Computed properties of BeZnCuGaS4 (I-4)

BeZnCuGaS4 was derived from Be2CuGaS4 (I-42m; itself a constructed crystal) by replacing 50% of the Be by Zn in an ordered pattern.

We optimised the atoms and lattice with plane-wave PBEsol in VASP, keeping the symmetry. We then ran LDA+U (Quantum ESPRESSO; U = 5.5 eV on Cu 3d and 7 eV on Zn 3d with atomic projectors) on the result. For comparison we relaxed it with the hybrid HSE06 (VASP).

Computing times, on virtual CPUs of a shared Intel Xeon server
Method | k-points | One run
PBEsol (VASP) | 7×7×7 | not given
LDA+U (Quantum ESPRESSO) | 7×7×7 | not given
r2SCAN (GPAW) | 7×7×7 | 3.2 min on 6 CPUs
TASK (GPAW) | 7×7×7 | 4.7 min on 2 CPUs
HSE06 (VASP) | 3×3×3 | not given
HSE12s (VASP) | 3×3×3 | not given
One run is the wall time to compute the 8-atom cell from scratch, at fixed geometry with those k-points, plus any analysis of its bands, orbitals and charges, which differs between methods. Semilocal runs correct the energies, forces and stresses of HSE06 (VASP) and HSE12s (VASP) for a coarse k-mesh, and a single run's time leaves them out.

The formation energy's elemental references include the S8 molecule. The HSE06 k-mesh is coarse, which can put its gap about 0.05 eV off.

data_BeZnCuGaS4
_symmetry_space_group_name_H-M 'I-4'
_symmetry_Int_Tables_number 82
_cell_length_a 5.202
_cell_length_b 5.202
_cell_length_c 10.27
_cell_angle_alpha 90
_cell_angle_beta 90
_cell_angle_gamma 90
loop_
_atom_site_label
_atom_site_fract_x
_atom_site_fract_y
_atom_site_fract_z
Zn1 0.5 0 0.25
Be1 0 0.5 0.25
S1 0.2339 0.2689 0.3704
Cu1 0 0 0
Ga1 0 0 0.5

Be has 4 S at 2.11 Å; Zn has 4 S at 2.32 Å; Ga has 4 S at 2.28 Å.

At 0 K, PBEsol finds no imaginary vibration at the zone centre. Its PBEsol energy of mixing from Be2CuGaS4 and Zn2CuGaS4 in the I-42m structure is −4 meV/atom.

Property | PBEsol | HSE06 | LDA+U
Band gap (eV) | 1.97 | 3.30 | 2.24
Formation energy (eV/atom) | −0.777 | −0.878 | n/a
Volume per atom (Å³) | 17.37 | 17.85 | n/a
Bulk modulus (GPa) | 88 | n/a | n/a
Harmonic-mean electron mass (m_e) | 0.221 | 0.245 | 0.220
Harmonic-mean hole mass (m_e) | 0.51 | 0.55 | 0.43

In PBEsol the gap is direct; the valence edge is mainly Cu d and S p; the conduction edge is mainly S s and Ga s.